Relaxed structures from a DFT study of Tl on Ga's site at the intrinsic stacking fault on (111) in GaP (F-43m)

They can include metastable forms, forms that only their symmetry keeps from distorting, and reference structures, such as a clean host or a free molecule. Many lattices were held, and may come from another functional. Learned potentials proposed many of the starting structures, and made any amorphous part.

A periodic cell with the fault and a point defect at one site (95 Ga, 96 P and 1 Tl atoms), relaxed in r2SCAN:
192
Lattice="11.5961 -6.695 0 0 13.3901 0 0 0 25.2799" pbc="T T T"
P 5.797 -3.347 2.346
P 0 0 2.349
P 3.866 0 2.349
P 7.73 0.001 2.346
P 1.933 3.347 2.349
P 9.665 3.348 2.345
P 0 6.694 2.346
P 3.866 6.694 2.345
P 7.732 6.696 2.345
P 9.666 -3.349 2.35
P 5.797 3.347 2.351
P 1.933 10.045 2.35
Ga 7.73 -4.462 3.132
Ga 1.933 -1.113 3.14
Ga 5.799 -1.116 3.135
Ga 9.662 -1.115 3.132
Ga 0.003 2.231 3.139
Ga 3.864 2.231 3.14
Ga 7.733 2.233 3.132
Ga 1.933 5.579 3.135
Ga 5.8 5.58 3.132
Ga 9.663 5.579 3.135
Ga 0.001 8.925 3.132
Ga 3.865 8.925 3.132
P 7.727 -4.46 5.495
P 1.933 -1.114 5.506
P 5.799 -1.116 5.501
P 9.66 -1.114 5.496
P 0.002 2.231 5.506
P 3.864 2.231 5.506
P 7.735 2.235 5.496
P 1.933 5.58 5.5
P 5.802 5.581 5.496
P 9.663 5.579 5.5
P 0.001 8.922 5.495
P 3.865 8.922 5.496
Ga 9.657 -5.576 6.281
Ga 7.731 -2.231 6.29
Ga 11.591 -2.228 6.281
Ga 1.933 1.116 6.307
Ga 5.804 1.119 6.281
Ga 9.664 1.116 6.286
Ga 3.871 4.467 6.281
Ga 7.732 4.464 6.29
Ga 1.933 7.811 6.289
Ga 5.798 7.811 6.286
Ga 0 11.152 6.281
Ga 3.866 11.152 6.281
P 11.586 -2.223 8.642
P 5.811 1.12 8.642
P 3.876 4.472 8.643
P 11.594 4.45 8.642
P 9.651 7.816 8.642
P 3.868 11.145 8.642
P 7.732 -2.232 8.656
P 1.933 1.116 8.678
P 9.663 1.116 8.651
P 7.73 4.463 8.656
P 1.933 7.812 8.656
P 5.798 7.811 8.651
Ga 3.889 -0.014 9.417
Ga 7.736 -0.001 9.45
Ga 11.595 0.005 9.449
Ga 9.661 3.344 9.45
Ga 1.933 3.375 9.417
Ga 3.867 6.7 9.45
Ga 7.726 6.694 9.45
Ga 11.572 6.682 9.417
Ga 5.802 10.039 9.449
Ga 9.664 -3.348 9.451
Ga 5.798 3.347 9.45
Ga 1.933 10.043 9.451
P 9.67 -3.352 11.831
P 4.006 -0.082 11.775
P 7.759 -0.009 11.828
P 11.591 0.028 11.827
P 5.79 3.343 11.83
P 9.641 3.327 11.828
P 1.933 3.509 11.774
P 11.455 6.613 11.774
P 3.871 6.724 11.828
P 7.703 6.685 11.828
P 5.82 10.023 11.828
P 1.932 10.051 11.83
Ga 7.738 -2.236 12.626
Ga 11.579 -2.192 12.627
Tl 1.932 1.115 12.644
Ga 5.841 1.109 12.627
Ga 9.664 1.115 12.632
Ga 11.568 4.428 12.627
Ga 3.881 4.504 12.627
Ga 7.723 4.459 12.626
Ga 1.933 7.819 12.626
Ga 5.798 7.81 12.632
Ga 9.62 7.804 12.627
Ga 3.892 11.123 12.627
P 3.867 -2.232 15.006
P 7.731 -2.232 15.005
P 5.799 1.114 15.006
P 9.664 1.116 15.009
P 0 4.465 15.006
P 3.865 4.465 15.006
P 7.73 4.463 15.005
P 11.595 4.462 15.006
P 1.933 7.811 15.005
P 5.798 7.811 15.009
P 9.662 7.81 15.006
P 1.933 1.116 15.189
Ga 5.8 -3.348 15.8
Ga 9.664 -3.348 15.798
Ga 3.89 -0.014 15.839
Ga 7.732 -0.001 15.8
Ga 5.798 3.347 15.797
Ga 9.662 3.347 15.8
Ga 1.933 3.376 15.839
Ga 0.001 6.696 15.8
Ga 3.865 6.696 15.8
Ga 7.73 6.694 15.8
Ga 11.572 6.681 15.837
Ga 1.933 10.042 15.798
P 5.8 -3.348 18.166
P 9.664 -3.348 18.164
P 3.88 -0.009 18.197
P 7.732 -0.002 18.166
P 5.797 3.347 18.163
P 9.661 3.347 18.166
P 1.933 3.365 18.196
P 0.001 6.697 18.166
P 3.864 6.697 18.166
P 7.729 6.693 18.166
P 11.582 6.686 18.195
P 1.932 10.043 18.164
Ga 11.594 -4.462 18.96
Ga 5.81 -1.123 18.973
Ga 9.666 -1.116 18.953
Ga 3.868 2.233 18.96
Ga 7.73 2.23 18.953
Ga 1.933 5.592 18.973
Ga 5.796 5.579 18.953
Ga 9.652 5.572 18.972
Ga -0.001 8.928 18.953
Ga 3.866 8.928 18.953
Ga 7.732 8.925 18.953
Ga 1.933 12.271 18.96
P 7.732 -4.465 21.319
P 5.804 -1.12 21.334
P 9.664 -1.116 21.32
P -0.001 2.232 21.325
P 3.867 2.232 21.325
P 7.73 2.231 21.32
P 1.932 5.586 21.334
P 5.797 5.578 21.32
P 9.658 5.576 21.333
P 0 8.928 21.32
P 3.866 8.928 21.32
P 1.933 12.273 21.325
Ga 9.663 -5.58 22.111
Ga 3.866 -2.232 22.111
Ga 7.737 -2.235 22.114
Ga 1.933 1.116 22.109
Ga 5.799 1.115 22.111
Ga 9.663 1.116 22.107
Ga 0 4.464 22.111
Ga 3.865 4.464 22.111
Ga 7.726 4.46 22.114
Ga 1.933 7.817 22.114
Ga 5.798 7.81 22.107
Ga -0.001 11.158 22.111
P 9.664 -5.579 24.476
P 3.866 -2.231 24.476
P 7.734 -2.234 24.478
P 1.933 1.116 24.475
P 5.798 1.116 24.476
P 9.663 1.116 24.473
P 0 4.463 24.476
P 3.865 4.463 24.476
P 7.728 4.462 24.478
P 1.933 7.815 24.478
P 5.798 7.811 24.473
P 0 11.159 24.476
Ga 5.799 -3.348 25.261
Ga 9.666 -3.349 25.265
Ga 0.001 0 25.263
Ga 3.866 0 25.263
Ga 7.731 0 25.261
Ga 1.933 3.347 25.263
Ga 5.796 3.346 25.266
Ga 9.664 3.348 25.26
Ga 0 6.695 25.261
Ga 3.866 6.695 25.261
Ga 7.731 6.695 25.26
Ga 1.933 10.046 25.266

A periodic cell with the fault and a point defect at one site (95 Ga, 96 P and 1 Tl atoms), relaxed in r2SCAN:
192
Lattice="11.5961 -6.695 0 0 13.3901 0 0 0 25.2799" pbc="T T T"
P 5.788 -3.343 2.337
P 9.662 -3.35 2.344
P 0 0 2.35
P 3.864 0.001 2.344
P 7.731 -0.001 2.348
P 1.933 3.346 2.344
P 9.665 3.347 2.344
P 5.808 3.352 2.337
P 0 6.683 2.337
P 3.865 6.695 2.348
P 7.731 6.696 2.345
P 1.931 10.042 2.344
Ga 7.719 -4.457 3.117
Ga 1.933 -1.117 3.136
Ga 5.795 -1.114 3.134
Ga 9.663 -1.12 3.134
Ga 0 2.232 3.137
Ga 3.877 2.238 3.117
Ga 7.734 2.232 3.134
Ga 1.933 5.575 3.134
Ga 5.8 5.581 3.134
Ga 9.663 5.578 3.136
Ga 0 8.913 3.117
Ga 3.862 8.927 3.134
P 7.71 -4.452 5.476
P 1.932 -1.116 5.504
P 5.794 -1.113 5.501
P 9.662 -1.122 5.501
P -0.001 2.231 5.504
P 3.885 2.243 5.476
P 7.735 2.233 5.501
P 1.934 5.574 5.501
P 5.802 5.582 5.502
P 9.663 5.579 5.504
P 0 8.903 5.476
P 3.86 8.928 5.502
Ga 9.638 -5.565 6.257
Ga 3.864 -2.231 6.295
Ga 7.725 -2.229 6.288
Ga 1.957 1.13 6.257
Ga 5.803 1.119 6.288
Ga 9.663 1.109 6.288
Ga 0 4.462 6.295
Ga 3.871 4.466 6.289
Ga 7.732 4.464 6.295
Ga 1.932 7.805 6.288
Ga 5.792 7.814 6.288
Ga 0 11.129 6.256
P 9.522 -5.498 8.603
P 2.073 1.197 8.603
P 0 10.995 8.602
P 3.858 -2.228 8.663
P 7.708 -2.214 8.656
P 5.825 1.126 8.656
P 9.659 1.087 8.656
P 0 4.455 8.663
P 3.888 4.481 8.656
P 7.737 4.467 8.663
P 1.936 7.783 8.656
P 5.771 7.822 8.656
Ga 5.79 -3.343 9.456
Ga 9.636 -3.313 9.455
Tl 0 0 9.455
Ga 3.909 0.006 9.455
Ga 7.731 0 9.455
Ga 9.647 3.306 9.455
Ga 1.96 3.383 9.455
Ga 5.806 3.352 9.456
Ga 0 6.686 9.456
Ga 3.865 6.695 9.455
Ga 7.686 6.701 9.455
Ga 1.949 10.002 9.455
P 5.797 -3.347 11.835
P 9.663 -3.348 11.835
P 3.866 0.002 11.835
P 7.731 0 11.833
P 1.934 3.347 11.835
P 5.799 3.348 11.834
P 9.665 3.347 11.835
P 0 6.694 11.834
P 3.866 6.695 11.833
P 7.731 6.696 11.835
P 1.932 10.042 11.835
P 0 0 12.002
Ga 3.865 -2.231 12.632
Ga 7.731 -2.231 12.631
Ga 5.799 1.115 12.631
Ga 9.663 1.115 12.631
Ga 0 4.463 12.632
Ga 3.866 4.465 12.631
Ga 7.731 4.464 12.633
Ga 1.934 7.811 12.631
Ga 5.797 7.81 12.631
Ga 9.643 -5.567 12.67
Ga 1.953 1.128 12.67
Ga 0 11.135 12.67
P 9.652 -5.572 15.039
P 3.864 -2.23 15.01
P 7.73 -2.23 15.009
P 1.946 1.124 15.039
P 5.801 1.117 15.009
P 9.664 1.114 15.008
P 0.001 4.461 15.01
P 3.868 4.465 15.009
P 7.734 4.465 15.011
P 1.934 7.809 15.009
P 5.797 7.812 15.009
P 0.001 11.144 15.039
Ga 5.798 -3.347 15.799
Ga 9.661 -3.339 15.812
Ga 0.001 0 15.8
Ga 3.875 -0.001 15.812
Ga 7.732 0 15.799
Ga 5.8 3.348 15.799
Ga 9.659 3.341 15.812
Ga 1.937 3.356 15.812
Ga 0.001 6.694 15.799
Ga 3.866 6.695 15.799
Ga 7.723 6.694 15.812
Ga 1.939 10.036 15.811
P 5.8 -3.348 18.165
P 9.664 -3.344 18.173
P 0.001 0 18.166
P 3.87 -0.002 18.173
P 7.732 0 18.165
P 5.798 3.347 18.165
P 9.661 3.345 18.173
P 1.934 3.352 18.173
P 0.001 6.696 18.165
P 3.866 6.695 18.165
P 7.728 6.693 18.174
P 1.937 10.04 18.173
Ga 7.732 -4.463 18.955
Ga 1.934 -1.116 18.954
Ga 5.802 -1.118 18.956
Ga 9.665 -1.112 18.956
Ga 0.001 2.232 18.954
Ga 3.867 2.232 18.955
Ga 7.729 2.23 18.956
Ga 1.934 5.583 18.956
Ga 5.796 5.577 18.956
Ga 9.665 5.579 18.954
Ga 0.001 8.926 18.955
Ga 3.87 8.925 18.956
P 7.732 -4.464 21.321
P 1.933 -1.116 21.319
P 5.8 -1.117 21.321
P 9.664 -1.114 21.321
P 0.001 2.23 21.319
P 3.866 2.231 21.321
P 7.73 2.231 21.321
P 1.933 5.581 21.321
P 5.797 5.578 21.321
P 9.665 5.579 21.319
P 0.001 8.927 21.321
P 3.868 8.925 21.321
Ga 9.665 -5.58 22.108
Ga 3.865 -2.232 22.103
Ga 7.733 -2.232 22.108
Ga 1.934 1.116 22.107
Ga 5.798 1.114 22.108
Ga 9.664 1.117 22.108
Ga 0.001 4.462 22.103
Ga 3.865 4.463 22.108
Ga 7.733 4.464 22.104
Ga 1.934 7.812 22.108
Ga 5.8 7.809 22.108
Ga 0.001 11.158 22.107
P 9.664 -5.58 24.473
P 3.863 -2.231 24.467
P 7.731 -2.232 24.473
P 1.933 1.115 24.473
P 5.799 1.115 24.473
P 9.663 1.115 24.473
P 0 4.46 24.467
P 3.865 4.463 24.473
P 7.734 4.464 24.468
P 1.933 7.81 24.473
P 5.798 7.81 24.473
P 0 11.158 24.473
Ga 5.794 -3.346 25.253
Ga 9.664 -3.348 25.259
Ga 0.001 0 25.263
Ga 3.865 -0.001 25.259
Ga 7.731 -0.001 25.261
Ga 1.932 3.347 25.259
Ga 5.802 3.349 25.253
Ga 9.664 3.348 25.259
Ga 0 6.69 25.253
Ga 3.866 6.694 25.262
Ga 7.732 6.694 25.259
Ga 1.933 10.043 25.259

A periodic cell with the fault and a point defect at one site (95 Ga, 96 P and 1 Tl atoms), relaxed in r2SCAN:
192
Lattice="11.5961 -6.695 0 0 13.3901 0 0 0 25.2799" pbc="T T T"
P 7.731 0 2.347
P 3.865 6.695 2.347
P 5.801 -3.349 2.355
P 9.663 -3.348 2.353
P 0 0 2.351
P 3.865 0 2.353
P 1.932 3.347 2.353
P 5.795 3.346 2.355
P 9.664 3.348 2.353
P 0 6.699 2.355
P 7.731 6.695 2.353
P 1.932 10.043 2.353
Ga 7.733 -4.465 3.143
Ga 1.932 -1.115 3.14
Ga 5.799 -1.115 3.136
Ga 9.663 -1.115 3.136
Ga 0 2.232 3.14
Ga 3.863 2.231 3.143
Ga 7.731 2.231 3.136
Ga 1.933 5.58 3.136
Ga 5.797 5.58 3.137
Ga 9.664 5.579 3.14
Ga 0 8.929 3.143
Ga 3.865 8.926 3.136
P 7.732 -4.464 5.508
P 1.932 -1.115 5.506
P 5.798 -1.115 5.501
P 9.662 -1.116 5.501
P 0 2.231 5.506
P 3.863 2.231 5.507
P 7.731 2.231 5.501
P 1.933 5.579 5.501
P 5.798 5.58 5.501
P 9.664 5.58 5.506
P 0 8.929 5.507
P 3.865 8.926 5.501
Ga 9.665 -5.58 6.297
Ga 3.866 -2.232 6.286
Ga 7.73 -2.231 6.289
Ga 1.931 1.115 6.297
Ga 5.799 1.117 6.288
Ga 9.663 1.115 6.288
Ga 0 4.465 6.286
Ga 3.866 4.464 6.288
Ga 7.73 4.463 6.286
Ga 1.933 7.81 6.288
Ga 5.797 7.811 6.289
Ga 0 11.16 6.297
P 3.867 -2.233 8.649
P 0 4.466 8.649
P 7.729 4.462 8.649
P 9.664 -5.58 8.663
P 7.728 -2.23 8.652
P 1.932 1.116 8.663
P 5.801 1.117 8.652
P 9.663 1.112 8.652
P 3.868 4.465 8.652
P 1.933 7.808 8.652
P 5.795 7.812 8.652
P 0 11.16 8.663
Ga 5.798 -3.347 9.449
Ga 9.663 -3.341 9.44
Ga 3.872 -0.002 9.44
Ga 7.731 0 9.447
Ga 5.798 3.347 9.449
Ga 9.658 3.343 9.441
Ga 1.934 3.354 9.44
Ga 0 6.695 9.449
Ga 3.865 6.695 9.447
Ga 7.725 6.693 9.441
Ga 1.938 10.039 9.44
Ga 0 0 9.467
P 5.799 -3.348 11.827
P 9.662 -3.334 11.813
P 3.879 -0.006 11.813
P 7.731 -0.001 11.823
P 5.798 3.347 11.827
P 9.653 3.338 11.813
P 1.935 3.361 11.813
P 0 6.695 11.827
P 3.866 6.695 11.823
P 7.718 6.689 11.813
P 1.944 10.034 11.813
P 0.001 0 11.851
Ga 9.639 -5.566 12.591
Ga 3.866 -2.232 12.622
Ga 7.728 -2.229 12.624
Ga 1.957 1.129 12.591
Ga 5.803 1.115 12.624
Ga 9.662 1.111 12.624
Ga 0.001 4.464 12.622
Ga 3.868 4.467 12.623
Ga 7.73 4.462 12.622
Ga 1.935 7.807 12.623
Ga 5.794 7.811 12.624
Ga 0 11.13 12.591
P 9.524 -5.498 14.947
P 2.074 1.197 14.947
P 0.001 10.996 14.947
P 3.861 -2.228 15.001
P 7.711 -2.213 15.002
P 5.827 1.124 15.002
P 9.659 1.088 15.002
P 0.001 4.457 15.001
P 3.887 4.482 15.002
P 7.737 4.466 15.001
P 1.94 7.783 15.001
P 5.773 7.82 15.002
Ga 5.792 -3.343 15.794
Ga 9.641 -3.312 15.795
Tl 0.002 0 15.808
Ga 3.91 0.003 15.795
Ga 7.733 0 15.801
Ga 9.646 3.309 15.795
Ga 1.958 3.383 15.795
Ga 5.806 3.351 15.794
Ga 0.002 6.687 15.794
Ga 3.867 6.695 15.8
Ga 7.689 6.697 15.795
Ga 1.953 10.004 15.795
P 5.797 -3.347 18.162
P 9.664 -3.348 18.164
P 3.867 0 18.163
P 7.731 -0.001 18.167
P 1.934 3.348 18.163
P 5.801 3.348 18.162
P 9.664 3.346 18.164
P 0.001 6.692 18.162
P 3.867 6.695 18.167
P 7.731 6.694 18.164
P 1.934 10.042 18.163
P 0.001 0 18.346
Ga 7.73 -4.463 18.952
Ga 1.957 -1.13 18.994
Ga 5.799 -1.116 18.955
Ga 9.664 -1.116 18.955
Ga 3.868 2.232 18.951
Ga 7.732 2.231 18.955
Ga 0.001 2.259 18.995
Ga 1.934 5.579 18.955
Ga 5.799 5.579 18.956
Ga 9.64 5.565 18.994
Ga 0.001 8.924 18.951
Ga 3.866 8.926 18.955
P 7.731 -4.464 21.319
P 5.8 -1.119 21.323
P 9.666 -1.115 21.323
P 3.866 2.231 21.319
P 7.729 2.231 21.323
P 1.933 5.581 21.322
P 5.798 5.577 21.323
P 0.001 8.926 21.319
P 3.868 8.927 21.323
P 1.948 -1.125 21.353
P 0.001 2.249 21.353
P 9.649 5.57 21.353
Ga 9.662 -5.578 22.116
Ga 3.878 -2.239 22.129
Ga 7.734 -2.232 22.109
Ga 1.937 1.117 22.116
Ga 5.798 1.113 22.109
Ga 9.663 1.117 22.109
Ga 0.001 4.476 22.13
Ga 3.864 4.463 22.109
Ga 7.72 4.456 22.13
Ga 1.935 7.812 22.109
Ga 5.8 7.808 22.109
Ga 0.001 11.155 22.116
P 9.662 -5.579 24.481
P 3.872 -2.236 24.491
P 7.733 -2.233 24.476
P 1.935 1.116 24.481
P 5.797 1.115 24.476
P 9.664 1.117 24.476
P 0 4.471 24.491
P 3.864 4.462 24.476
P 7.725 4.459 24.491
P 1.933 7.812 24.475
P 5.8 7.81 24.476
P 0 11.157 24.481
Ga 5.805 -3.351 25.271
Ga 9.664 -3.347 25.268
Ga 0 0 25.265
Ga 3.867 -0.001 25.268
Ga 7.731 0 25.261
Ga 1.933 3.348 25.267
Ga 5.792 3.343 25.271
Ga 9.663 3.347 25.267
Ga 0.001 6.702 25.271
Ga 3.866 6.695 25.261
Ga 7.73 6.694 25.268
Ga 1.934 10.042 25.268

A periodic cell with the fault and a point defect at one site (95 Ga, 96 P and 1 Tl atoms), relaxed in r2SCAN:
192
Lattice="11.5961 -6.695 0 0 13.3901 0 0 0 25.2799" pbc="T T T"
P 5.794 -3.346 2.345
P 9.644 -3.336 2.318
P 0.002 -0.001 2.347
P 3.866 0 2.346
P 7.728 0.003 2.345
P 1.934 3.347 2.346
P 9.669 3.348 2.345
P 5.82 3.36 2.318
P -0.001 6.689 2.346
P 3.867 6.69 2.345
P 7.736 6.698 2.345
P 1.934 10.018 2.319
Ga 7.727 -4.461 3.133
Ga 11.572 -4.449 3.099
Ga 5.798 -1.116 3.137
Ga 9.659 -1.114 3.132
Ga 3.892 2.246 3.098
Ga 7.737 2.235 3.133
Ga 1.934 5.578 3.137
Ga 5.804 5.582 3.133
Ga 9.665 5.579 3.138
Ga 0.001 8.921 3.133
Ga 3.866 8.92 3.133
Ga 1.934 12.244 3.099
P 11.455 -4.383 5.445
P 4.006 2.313 5.444
P 1.933 12.111 5.445
P 5.793 -1.112 5.506
P 9.641 -1.099 5.501
P 7.756 2.242 5.502
P 11.591 2.204 5.502
P 1.932 5.573 5.506
P 5.819 5.596 5.502
P 9.669 5.582 5.506
P 3.869 8.899 5.502
P 7.704 8.937 5.501
Ga 7.724 -2.228 6.296
Ga 11.571 -2.197 6.294
Tl 1.933 1.116 6.289
Ga 5.84 1.12 6.295
Ga 9.663 1.116 6.295
Ga 11.578 4.424 6.295
Ga 3.889 4.499 6.295
Ga 7.737 4.467 6.296
Ga 1.932 7.803 6.296
Ga 5.798 7.811 6.295
Ga 9.62 7.814 6.295
Ga 3.884 11.119 6.294
P 9.662 -5.578 8.664
P 7.727 -2.23 8.664
P 11.593 -2.232 8.663
P 5.796 1.118 8.663
P 9.662 1.117 8.662
P 3.865 4.463 8.663
P 7.731 4.465 8.664
P 1.931 7.809 8.664
P 5.796 7.811 8.662
P 0 11.158 8.663
P 3.863 11.159 8.663
P 1.932 1.116 8.829
Ga 9.66 -3.346 9.46
Ga 3.885 -0.011 9.496
Ga 7.729 0.003 9.459
Ga 11.593 0 9.459
Ga 5.798 3.349 9.461
Ga 9.664 3.347 9.459
Ga 1.931 3.372 9.496
Ga 3.865 6.695 9.459
Ga 7.729 6.698 9.459
Ga 11.575 6.684 9.496
Ga 1.931 10.041 9.46
Ga 5.795 10.042 9.459
P 5.797 -3.347 11.837
P 9.663 -3.347 11.839
P 7.73 0.001 11.836
P 11.594 0.002 11.837
P 5.795 3.348 11.839
P 9.661 3.348 11.837
P 3.864 6.697 11.836
P 7.728 6.696 11.837
P 1.931 10.045 11.839
P 3.877 -0.006 11.866
P 1.931 3.363 11.865
P 11.582 6.689 11.865
Ga 7.73 -2.231 12.632
Ga 11.589 -2.225 12.645
Ga 1.931 1.117 12.631
Ga 5.804 1.119 12.645
Ga 9.661 1.117 12.631
Ga 3.869 4.471 12.645
Ga 7.729 4.464 12.632
Ga 11.592 4.456 12.645
Ga 1.931 7.812 12.632
Ga 5.796 7.812 12.631
Ga 9.654 7.814 12.645
Ga 3.866 11.152 12.645
P 9.66 -5.575 15.018
P 7.73 -2.229 15.009
P 11.592 -2.228 15.018
P 1.932 1.118 15.008
P 5.801 1.12 15.018
P 9.663 1.118 15.008
P 3.869 4.466 15.018
P 7.732 4.466 15.009
P 1.933 7.812 15.009
P 5.798 7.812 15.007
P 0 11.156 15.018
P 3.865 11.156 15.018
Ga 5.8 -3.348 15.801
Ga 9.66 -3.344 15.805
Ga 0 0.002 15.798
Ga 3.865 0.002 15.799
Ga 7.733 0.002 15.801
Ga 1.932 3.349 15.799
Ga 9.662 3.348 15.801
Ga 5.801 3.351 15.805
Ga -0.001 6.7 15.801
Ga 3.866 6.699 15.801
Ga 7.729 6.696 15.801
Ga 1.933 10.04 15.805
P 5.8 -3.347 18.164
P 9.663 -3.346 18.168
P 0.001 0.001 18.162
P 3.865 0.001 18.162
P 7.733 0 18.165
P 1.933 3.348 18.162
P 5.799 3.349 18.168
P 9.663 3.348 18.165
P 0 6.697 18.165
P 3.866 6.697 18.165
P 7.73 6.695 18.165
P 1.933 10.043 18.169
Ga 5.798 -1.114 18.947
Ga 1.934 5.579 18.947
Ga 9.665 5.581 18.947
Ga 7.731 -4.463 18.953
Ga 1.933 -1.114 18.951
Ga 9.665 -1.114 18.953
Ga 0.001 2.232 18.951
Ga 3.865 2.232 18.951
Ga 7.732 2.231 18.953
Ga 5.798 5.581 18.953
Ga 0 8.928 18.953
Ga 3.867 8.928 18.953
P 7.732 -4.463 21.318
P 1.934 -1.115 21.316
P 5.797 -1.115 21.311
P 9.665 -1.115 21.317
P 0.002 2.231 21.316
P 3.866 2.231 21.316
P 7.733 2.231 21.318
P 1.934 5.577 21.311
P 5.8 5.58 21.318
P 9.668 5.581 21.311
P 0.001 8.926 21.318
P 3.867 8.926 21.318
Ga 9.665 -5.579 22.103
Ga 3.867 -2.231 22.102
Ga 7.728 -2.229 22.098
Ga 1.934 1.116 22.106
Ga 5.799 1.115 22.102
Ga 9.665 1.116 22.106
Ga 0.002 4.463 22.102
Ga 3.866 4.464 22.102
Ga 7.737 4.466 22.098
Ga 1.935 7.806 22.098
Ga 5.8 7.811 22.106
Ga 0.001 11.159 22.103
P 9.666 -5.579 24.468
P 3.865 -2.232 24.467
P 7.723 -2.227 24.46
P 1.934 1.115 24.472
P 5.799 1.117 24.467
P 9.665 1.115 24.472
P 0.001 4.461 24.467
P 3.868 4.462 24.467
P 7.742 4.468 24.46
P 1.934 7.799 24.461
P 5.8 7.811 24.472
P 0.003 11.158 24.468
Ga 9.654 -3.342 25.24
Ga 5.811 3.354 25.239
Ga 1.934 10.029 25.24
Ga 5.797 -3.347 25.258
Ga 0.001 -0.001 25.26
Ga 3.868 -0.001 25.259
Ga 7.73 0.002 25.258
Ga 1.934 3.348 25.259
Ga 9.668 3.348 25.258
Ga 0.001 6.691 25.258
Ga 3.868 6.692 25.258
Ga 7.735 6.697 25.258
